Tetragonal AuNi2Si from first principles

AuNi2Si was modelled from PtNi2Si (I4/mcm; itself a constructed crystal) by replacing Pt by Au.

Our DFT code relaxed the cell in r2SCAN, with our DFT code's soft PAW datasets, plane waves to 500 eV, Gaussian smearing of 0.1 eV. A copy was also relaxed with PBEsol (our DFT code).

Computing times, on virtual CPUs of a shared AMD EPYC server
Method | k-points | One run
r2SCAN (our DFT code) | 10×10×10 | 86 s on 1 CPU
PBEsol (our DFT code) | 10×10×10 | 42 s on 1 CPU
SCAN (VASP) | 10×10×10 | not given
r2SCAN-L (VASP) | 10×10×10 | not given
HSE06 (our DFT code) | 8×8×8 | 53 s on 8 CPUs
PBEsol+DMFT (w2dynamics) | 10×10×10 | not given
One run is the wall time to compute the 8-atom cell from scratch, at fixed geometry with those k-points, plus any analysis of its bands, orbitals and charges, which differs between methods. DMFT's k-points and times are for primitive cells, which can have fewer atoms, and one run covers its bands and all the iterations of its loop.

The properties listed below are for a state with no moment on Ni. The resistivity is only the part that phonons cause in a perfect, ordered crystal, by the Boltzmann equation with harmonic phonons and no thermal expansion. In tests, half of 74 compounds measured 1.1 to 2 times r2SCAN's value, or 1.2 to 2.1 times PBEsol's, in part from their defects. A quarter measured more, carbides often several times as much, and a few about a third less than was computed. Spin-orbit coupling is left out, and can matter with Au: in tests with Ta, W, Re, Ir and Pt, leaving it out put the resistivity 4 to 36% low. The mean over directions is the inverse of the mean conductivity, and is near a polycrystal's value.

{"space_group": "I4/mcm (No. 140)", "abc_angstrom": [5.243, 5.243, 7.397], "angles": [90, 90, 90], "sites": [["Si", "4b", 0, 0.5, 0.25], ["Ni", "8h", 0.3231, 0.1769, 0], ["Au", "4a", 0, 0, 0.25]]}

At 0 K, r2SCAN finds no imaginary vibration in a supercell of 64 atoms.

Formation energy (eV/atom): r2SCAN gives −0.180, PBEsol gives −0.282
Volume per atom (Å³): r2SCAN gives 12.71, PBEsol gives 12.52
Resistivity from phonons at 300 K (mean over directions), in μΩ cm: r2SCAN gives 18.7, PBEsol gives 19.5
Bulk modulus (GPa): PBEsol gives 188

It has no band gap in r2SCAN, and the states at the Fermi level are mainly Ni d. It has none in HSE06 either. Dynamical mean-field theory (PBEsol+DMFT in w2dynamics; U = 8.5 eV and J = 0.93 eV on Ni d) describes the paramagnet at 600 K. Such results depend on U and J. The paramagnet is a Fermi liquid. It has a mass enhancement of 1.3 and no large unscreened d moment.